Relaxed crystal structures

BaMnFeAs2 (I-4m2), relaxed in r2SCAN:
{"group": "I-4m2", "cell": {"a": 4.1, "c": 13.32}, "sites": [["Ba", "2a", 0, 0, 0], ["Mn", "2c", 0, 0.5, 0.25], ["Fe", "2d", 0, 0.5, 0.75], ["As", "4e", 0, 0, 0.3564]]}

KMnFeSe2 (Pmn21), relaxed in r2SCAN:
{"group": "Pmn2_1", "cell": {"a": 4.002, "b": 4, "c": 14.18}, "sites": [["K", "2a", 0, 0.2304, 0], ["Mn", "2a", 0, 0.77, 0.2514], ["Fe", "2a", 0, 0.7625, 0.7484], ["Se", "2a", 0, 0.2722, 0.6403], ["Se", "2a", 0, 0.2751, 0.3593]]}

KVFeAs2 (I-4m2), relaxed in r2SCAN:
{"group": "I-4m2", "cell": {"a": 3.947, "c": 14.182}, "sites": [["K", "2a", 0, 0, 0], ["V", "2c", 0, 0.5, 0.25], ["Fe", "2d", 0, 0.5, 0.75], ["As", "4e", 0, 0, 0.3539]]}

BaTiFeAs2 (I-4m2), relaxed in r2SCAN:
{"group": "I-4m2", "cell": {"a": 4.033, "c": 13.731}, "sites": [["Ba", "2a", 0, 0, 0], ["Ti", "2c", 0, 0.5, 0.25], ["Fe", "2d", 0, 0.5, 0.75], ["As", "4e", 0, 0, 0.3605]]}

KAgFeTe2 (I-4m2), relaxed in r2SCAN:
{"group": "I-4m2", "cell": {"a": 4.432, "c": 14.946}, "sites": [["K", "2a", 0, 0, 0], ["Ag", "2c", 0, 0.5, 0.25], ["Fe", "2d", 0, 0.5, 0.75], ["Te", "4e", 0, 0, 0.3612]]}

BaTiFeAs2 (Cmme), relaxed in r2SCAN:
{"group": "Cmme", "cell": {"a": 13.81, "b": 5.744, "c": 5.688}, "sites": [["Ba", "4g", 0, 0.25, 0.2556], ["Ti", "4a", 0.25, 0, 0], ["Fe", "4b", 0.25, 0, 0.5], ["As", "8n", 0.3613, 0.25, 0.2543]]}

BaTiFeAs2 (P42/mmc), relaxed in r2SCAN:
{"group": "P4_2/mmc", "cell": {"a": 4.023, "c": 13.821}, "sites": [["Ba", "2c", 0, 0.5, 0], ["Ti", "2e", 0, 0, 0.25], ["Fe", "2f", 0.5, 0.5, 0.25], ["As", "4i", 0, 0.5, 0.3606]]}

BaTiFeAs2 (P3m1), relaxed in r2SCAN:
{"group": "P3m1", "cell": {"a": 4.172, "c": 7.855}, "sites": [["Ba", "1a", 0, 0, 0], ["Ti", "1b", "1/3", "2/3", 0.5842], ["Fe", "1c", "2/3", "1/3", 0.3829], ["As", "1b", "1/3", "2/3", 0.272], ["As", "1c", "2/3", "1/3", 0.7021]]}
